Relaxed structures from a DFT study of an O vacancy near the interface of amorphous HfO2 on amorphous InGa3Zn2O8

They can include metastable forms and reference structures, such as a clean host or a free molecule. Learned potentials proposed many of the starting structures, and made any amorphous part.

A periodic cell (Ga60Hf80In20O319Zn40, charge +2), relaxed in HSE06:
519
Lattice="11 11 0 -11 11 0 0 0 25.96" pbc="T T T"
O 6.275 8.356 0.036
O -2.919 12.169 0.025
Ga 0.819 4.847 0.133
O -4.757 8.639 0.228
Ga 0.835 15.837 0.232
O 0.585 1.315 0.371
O 0.557 12.285 0.421
O 4.385 5.83 0.615
Ga -9.195 9.33 0.6
Ga 1.813 9.351 0.552
O -6.741 11.033 0.604
O 4.279 10.985 0.664
O 4.53 16.78 0.775
O 0.383 8.172 0.912
O -7.519 8.487 0.932
O 3.433 8.475 0.876
Zn -6.376 12.951 0.876
O 0.451 19.088 0.899
O -0.842 5.902 0.995
Zn 4.761 12.878 0.98
O -0.74 16.812 0.997
In -1.268 2.4 1.088
In -1.271 13.372 1.135
O 7.67 9.98 1.302
O 1.759 5.496 1.611
O -3.811 5.782 1.685
Zn 7.273 11.848 1.687
O 1.831 16.495 1.711
Zn 7.005 7.865 1.8
In -1.03 9.79 1.827
Zn -3.78 12.081 1.754
O -3.918 16.66 1.842
Zn -4.047 7.778 1.86
In 9.72 9.762 1.861
Ga -6.346 9.771 1.954
O -9.858 10.38 1.991
O 1.135 10.363 1.99
Ga 4.496 9.76 2.088
Ga -9.63 12.301 2.114
O -7.94 13.099 2.084
Zn 5.702 15.507 2.108
Ga 1.401 12.277 2.166
O 3.137 13.005 2.174
O 6.22 13.576 2.153
Ga 0.527 6.757 2.268
O -2.206 8.109 2.331
Ga 0.561 17.792 2.317
O -2.082 18.715 2.313
O 0.537 3.025 2.394
In 3.53 6.698 2.359
O 0.52 13.984 2.401
Ga -2.129 5.495 2.523
O -4.605 10.469 2.514
O -1.723 11.694 2.491
O 9.374 11.835 2.457
O -5.175 13.239 2.474
Ga -2.11 16.575 2.527
In 3.505 17.706 2.534
O -2.107 3.654 2.586
O -2.234 14.618 2.554
Zn 2.567 3.876 2.672
Zn 2.624 14.81 2.69
O 5.196 8.051 2.849
Zn -4.99 15.22 2.817
O -5.781 7.976 2.944
O 5.766 11.037 2.984
O 1.797 7.787 3.1
O 1.831 18.925 3.092
O 4.209 4.88 3.384
O -7.354 10.357 3.409
O 4.224 15.811 3.39
O -0.463 5.83 3.544
O 3.38 10.141 3.515
O -0.371 16.762 3.545
Zn -6.789 12.303 3.562
Ga -9.164 9.756 3.687
Zn 4.082 12.004 3.694
Zn 7.565 13.751 3.668
Ga 1.59 9.568 3.757
Ga 0.109 4.066 3.884
Ga 0.178 15.041 3.898
O -0.562 9.531 3.987
O -0.9 20.644 3.976
O -9.777 11.734 4.076
O 1.165 11.78 4.104
O -2.883 6.075 4.22
Zn -2.787 13.798 4.231
Ga -4.155 10.576 4.269
O -2.733 17.024 4.321
O 1.835 4.332 4.532
In -1.914 7.919 4.478
Ga 6.739 10.635 4.467
In 10.103 11.746 4.495
In -2.037 18.972 4.505
In -0.861 11.582 4.59
O 1.882 15.077 4.585
Ga -5.426 7.879 4.746
Ga 5.359 7.869 4.718
O 7.02 8.864 4.686
O -4.388 14.705 4.834
O 3.491 6.894 4.92
O -3.829 8.878 4.854
O 8.021 11.967 4.919
O 3.29 17.699 4.894
O -0.752 2.94 5.043
O -2.935 11.846 5.022
O -0.897 14.001 5.035
O 6.614 14.557 5.08
Ga 3.419 5.041 5.154
O -7.308 13.142 5.184
Ga 3.427 15.903 5.193
O 3.741 12.963 5.261
Ga -3.779 5.179 5.532
O 1.683 20.286 5.498
O 1.636 9.258 5.61
O -5.312 11.215 5.568
Ga -3.758 16.258 5.577
O -5.141 6.383 5.709
O 5.922 6.467 5.731
O 5.89 11.229 5.984
In 1.966 12.271 6.018
In -9.053 12.372 5.957
Zn -5.851 13.958 6.088
Ga 2.702 18.904 6.077
Ga 2.776 7.993 6.186
O -6.474 8.604 6.242
Zn 5.121 13.872 6.192
O -1.236 7.865 6.438
O 4.569 8.689 6.374
O -1.264 18.932 6.438
O -0.164 0.336 6.531
O -0.113 11.328 6.599
Zn 0.049 20.341 6.589
Ga -0.557 3.382 6.813
O 4.117 4.534 6.805
Zn 0.059 9.274 6.759
Ga -6.358 10.343 6.831
Ga -3.869 11.664 6.83
Ga 7.479 12.076 6.769
Ga -0.479 14.462 6.817
O 4.086 15.464 6.863
Ga 4.762 10.378 7.125
O -3.025 5.155 7.232
O -2.988 16.156 7.247
O -0.382 16.228 7.195
O 1.083 2.68 7.302
O -0.443 5.128 7.298
O -7.977 11.053 7.295
O 1.148 13.72 7.257
Zn -5.349 7.188 7.405
Zn 5.675 7.262 7.432
O 3.054 11.016 7.398
O -4.601 13.26 7.416
O -1.891 2.297 7.585
Ga -1.843 6.574 7.606
O 6.357 13.292 7.587
Ga -1.826 17.621 7.596
O 2.046 7.395 7.744
O -2.561 10.685 7.739
O -1.714 13.445 7.721
O 2.027 18.461 7.713
O 8.339 10.726 7.764
O -5.013 10.521 8.082
O -3.585 7.603 8.195
O 7.436 7.622 8.225
Ga 9.948 11.595 8.191
Ga -1.081 11.73 8.187
Zn 0.927 5.865 8.325
Zn 0.944 16.905 8.309
O 5.814 10.383 8.61
In -3.26 14.559 8.642
O 0.424 20.829 8.625
In -3.298 3.595 8.682
Ga 4.235 4.681 8.74
O 0.462 9.758 8.681
Ga -3.484 9.369 8.783
Ga 7.477 9.393 8.85
Ga -8.773 10.367 8.832
Ga 4.207 15.641 8.785
O 4.558 6.646 8.892
O -6.454 6.659 8.88
Ga 2.231 10.334 8.911
Zn 1.781 2.673 9.022
Zn 1.786 13.641 9.009
Zn -5.564 12.618 9.079
O -7.205 13.887 9.122
O -0.793 6.878 9.218
Zn 5.498 12.517 9.199
O 3.784 13.848 9.174
O -0.773 17.885 9.211
Ga 2.87 18.411 9.423
Ga 2.862 7.375 9.475
O -7.481 9.21 9.483
O -4.946 15.617 9.486
O 6.017 15.638 9.531
O 2.388 5.446 9.616
O 3.479 9.162 9.585
O 2.393 16.465 9.594
O -9.032 11.783 9.932
Ga -0.254 8.676 10.028
O 1.951 11.778 9.97
O -1.112 11.953 10.044
O 9.915 11.973 10.02
O -3.852 13.041 10.039
Ga -0.243 19.703 9.99
O -2.042 9.293 10.11
O 8.972 9.303 10.118
O 7.188 13.061 10.114
In -4.678 6.638 10.16
In 6.348 6.614 10.184
O -4.602 8.92 10.338
O -2.144 4.17 10.448
O 6.446 8.81 10.475
O -2.13 15.153 10.452
O 1.353 7.805 10.625
O -6.196 11.648 10.589
O 1.392 18.869 10.582
Ga -1.455 5.872 10.692
Ga -6.186 9.853 10.73
Ga 4.888 9.862 10.682
O 1.12 14.151 10.74
Ga -1.434 16.863 10.676
O 1.124 3.142 10.757
O 4.835 11.68 10.776
Ga -2.722 11.937 10.989
Ga 8.329 11.936 11.014
O -2.877 6.879 11.139
Zn 0.479 11.44 11.129
Zn -10.498 11.452 11.113
In -7.654 12.971 11.177
In 3.332 12.988 11.203
O -2.841 17.846 11.17
Ga 1.848 4.788 11.423
Ga 1.855 15.796 11.403
Zn -3.742 14.488 11.544
Ga -3.078 8.833 11.633
Zn 7.264 14.473 11.591
O 3.541 3.985 11.695
O -0.034 5.318 11.704
Ga 7.969 8.799 11.673
O 3.553 15.023 11.684
O -0.006 16.335 11.681
O 0.116 20.603 11.836
O 5.109 6.643 11.856
O -5.884 6.683 11.854
O 0.104 9.592 11.852
In -0.712 14.137 12.014
In -0.7 3.145 12.055
O -3.371 10.694 12.171
O 7.718 10.682 12.204
O 4.532 9.349 12.391
O -6.472 9.358 12.422
Ga 4.728 5.037 12.527
Ga 1.151 8.025 12.506
O -2.635 13.093 12.471
O 8.397 13.096 12.507
Ga 4.74 16.067 12.522
Ga 1.149 19.041 12.486
O 0.033 1.286 12.809
O 2.114 6.304 12.836
O 0.02 12.298 12.822
O 2.121 17.337 12.818
O -8.128 11.95 12.91
O 2.849 11.965 12.94
O -4.782 15.079 12.966
O 6.235 15.126 12.992
Zn -5.286 8.028 13.215
Zn 5.707 8.032 13.188
O 1.283 3.716 13.339
O -3.392 8.263 13.325
O 1.308 14.74 13.316
O -0.396 7.405 13.421
O 7.61 8.238 13.36
O -0.396 18.415 13.397
Zn -0.581 10.418 13.465
Zn 10.408 10.42 13.456
Zn 3.475 10.22 13.626
Zn -7.556 10.211 13.662
O -1.287 4.198 13.832
O -1.27 15.186 13.797
Hf 0.255 5.517 13.888
Hf 0.257 16.528 13.855
Hf 1.603 1.936 14.097
O 2.123 8.608 14.064
Hf -3.584 11.793 14.076
Hf 7.436 11.794 14.098
Hf 1.59 12.971 14.092
O 2.112 19.622 14.063
O 4.306 5.237 14.368
O 4.303 16.253 14.364
Zn -2.063 7.515 14.513
Zn -2.076 18.464 14.529
Hf 3.189 6.916 14.721
O -2.064 10.684 14.699
O 8.95 10.683 14.726
O -5.256 13.009 14.715
O 5.75 13.03 14.723
Hf 3.174 17.926 14.714
O -6.077 7.931 14.977
O 4.929 7.934 14.972
Hf -5.266 15.001 15.045
O -10.449 10.786 15.053
O 0.525 10.765 15.078
Hf 5.724 15.018 15.059
O -4.864 10.604 15.278
O 6.135 10.618 15.285
O -2.516 13.127 15.317
O 8.495 13.128 15.345
O 1.664 5.673 15.383
O 1.659 16.678 15.36
O -7.704 10.584 15.549
O 3.313 10.58 15.528
O -7.935 13.449 15.492
O 3.048 13.463 15.506
O -3.688 5.049 15.633
O -0.919 5.944 15.634
O -3.676 16.043 15.575
O -0.928 16.946 15.595
O 0.445 2.181 15.755
Hf -1.872 4.094 15.824
O 0.428 13.177 15.755
Hf -1.874 15.086 15.789
O -3.027 7.923 16.136
Hf -1.053 11.843 16.091
Hf 9.969 11.848 16.105
Hf -6.385 11.979 16.119
Hf 4.604 11.993 16.106
Hf 1.591 9.448 16.157
Hf -9.439 9.451 16.173
O -3.05 18.894 16.159
Hf -4.835 8.847 16.44
Hf 6.162 8.852 16.44
O 2.716 7.67 16.612
O 2.704 18.674 16.61
O 0.004 8.11 16.736
O -0.007 19.093 16.715
O -5.579 14.944 17.037
O -0.054 15.116 17.047
Hf 1.842 2.989 17.146
O -0.05 4.096 17.069
Hf 0.673 6.192 17.091
O 5.398 14.936 17.057
Hf 0.667 17.186 17.069
Hf 1.818 13.985 17.156
O -0.935 10.392 17.509
O 10.128 10.367 17.487
O -5.511 7.167 17.57
O 5.476 7.165 17.552
O -5.041 12.211 17.619
O 5.907 12.178 17.636
O -2.56 4.249 17.748
Hf -1.87 8.489 17.748
O -2.558 15.284 17.707
Hf -1.871 19.485 17.744
Hf -4.167 5.578 17.834
Hf -4.162 16.61 17.815
O -1.467 1.803 17.891
O -6.07 9.703 17.925
O -3.531 9.663 17.923
O 7.491 9.695 17.913
O -8.847 10.073 17.915
O 2.156 10.103 17.894
O -7.491 12.87 17.881
O -1.474 12.857 17.865
O 3.465 12.872 17.899
O 2.167 4.823 18.023
O 4.952 9.665 17.974
O 2.152 15.824 18.021
Hf -7.322 8.07 18.443
Hf 3.681 8.05 18.45
O 1.077 1.783 18.557
O 1.017 12.781 18.573
O -2.767 6.823 18.682
O -2.765 17.848 18.689
Hf -5.724 13.841 18.813
Hf 5.24 13.806 18.818
Hf -0.941 3.615 18.914
O -0.253 5.739 18.929
Hf -0.96 14.667 18.895
O -0.254 16.773 18.913
O 1.645 7.493 19.001
O 1.658 18.521 19.017
Hf -4.607 10.936 19.198
Hf 6.374 10.902 19.233
Hf -0.918 11.462 19.234
Hf 10.036 11.369 19.258
Hf -8.332 11.504 19.305
Hf 2.634 11.499 19.328
O -4.93 15.758 19.433
O 6.108 15.694 19.475
O -0.892 8.411 19.569
O -0.873 19.458 19.558
O 3.822 6.432 19.689
O 3.823 17.416 19.669
O -4.096 13.101 19.825
O 6.878 13.053 19.808
Hf 1.759 5.6 19.933
Hf 1.762 16.635 19.928
O -6.378 11.935 19.984
O 4.579 11.925 20.005
O -7.742 9.397 20.112
O 3.226 9.389 20.109
O -2.635 10.814 20.094
O 8.331 10.776 20.141
O -10.238 10.795 20.188
O 0.756 10.761 20.154
O 0.724 3.87 20.344
O -2.127 4.496 20.32
O 0.702 14.923 20.346
O -2.161 15.538 20.266
O -1.121 2.037 20.437
Hf -1.556 6.488 20.438
O -6.825 14.444 20.442
Hf 0.951 8.761 20.509
O -1.161 13.101 20.477
O 4.161 14.439 20.455
Hf -1.553 17.509 20.453
Hf 0.958 19.778 20.531
O -4.864 9.749 20.907
O 6.116 9.746 20.98
O -8.629 12.58 21.132
Hf 4.711 5.327 21.208
O 2.3 12.62 21.152
Hf 4.69 16.321 21.203
O 0.369 6.785 21.285
O -2.951 7.686 21.333
Hf -3.396 14.276 21.294
Hf 7.515 14.283 21.252
O 0.393 17.808 21.289
O -2.961 18.675 21.341
Hf 0.559 2.226 21.506
Hf 0.516 13.347 21.568
Hf -2.898 9.634 21.734
O 2.618 5.615 21.764
Hf 8.088 9.612 21.832
O 2.63 16.618 21.771
Hf -6.629 9.059 21.86
Hf 4.34 9.052 21.872
O -4.413 4.926 22.018
O -5.733 7.183 22
O 5.266 7.184 22.047
O -0.735 9.492 21.954
Hf -6.8 13.017 21.994
Hf 4.149 13.011 22.011
O -4.386 15.905 21.992
O -0.748 20.472 21.956
O 2.213 8.462 22.182
O 2.259 19.454 22.192
O -6.794 10.962 22.523
O 4.178 10.979 22.527
O -4.794 13.163 22.526
O 6.16 13.174 22.513
O -1.88 16.7 22.493
O -1.919 5.745 22.556
O -2.36 2.78 22.877
Hf -3.817 6.689 22.934
O -6.792 14.971 22.909
O 4.185 14.993 22.938
O -2.353 13.843 22.992
Hf -3.767 17.647 22.974
O 0.456 3.43 23.111
Hf 1.569 6.791 23.077
Hf 1.596 17.784 23.102
O 0.412 0.906 23.244
O 0.428 14.484 23.194
O 0.383 11.946 23.265
O -3.962 8.781 23.398
O 7.219 8.66 23.538
O -2.367 10.749 23.46
O 8.648 10.733 23.522
Hf -1.34 4.29 23.78
Hf -0.378 10.172 23.753
Hf -0.367 21.125 23.771
O -6.709 8.919 24.034
O 4.248 8.96 24.002
O -7.875 12.702 24.032
O 3.12 12.724 24.044
Hf -1.406 15.406 23.961
O 0.258 19.17 24.004
O 0.246 8.244 24.063
O 3.066 6.385 24.347
Hf -3.944 13.201 24.409
Hf 7.059 13.225 24.389
O 0.212 5.819 24.539
O 5.79 5.941 24.473
O -5.237 6.028 24.497
Hf -7.152 10.847 24.545
O 3.082 17.414 24.477
Hf 3.897 10.877 24.561
O -4.971 11.325 24.631
O 0.294 16.786 24.575
Hf 1.237 2.167 24.661
O 6.055 11.329 24.691
Hf 1.224 13.176 24.705
Hf 4.092 4.526 24.79
O -2.702 6.868 24.787
Hf 4.096 15.507 24.811
O -2.534 17.416 24.793
O -2.992 3.996 24.952
Hf -3.602 9.934 24.967
O -9.117 10.235 24.976
O 1.888 10.313 24.973
Hf 7.466 9.943 25.164
O -2.984 14.839 25.182
Hf 4.625 7.465 25.311
O 2.279 3.831 25.43
Hf -0.923 7.376 25.441
Hf -6.384 7.486 25.39
O -5.596 14.042 25.416
O 5.402 14.048 25.423
O -0.377 3.505 25.524
O 2.304 14.818 25.515
Hf -0.868 18.328 25.452
O -1.444 20.38 25.535
O -1.587 9.489 25.635
O -0.354 14.471 25.584
Zn -3.79 5.5 25.766
O 8.186 12.36 25.881
Zn -3.93 16.361 25.917
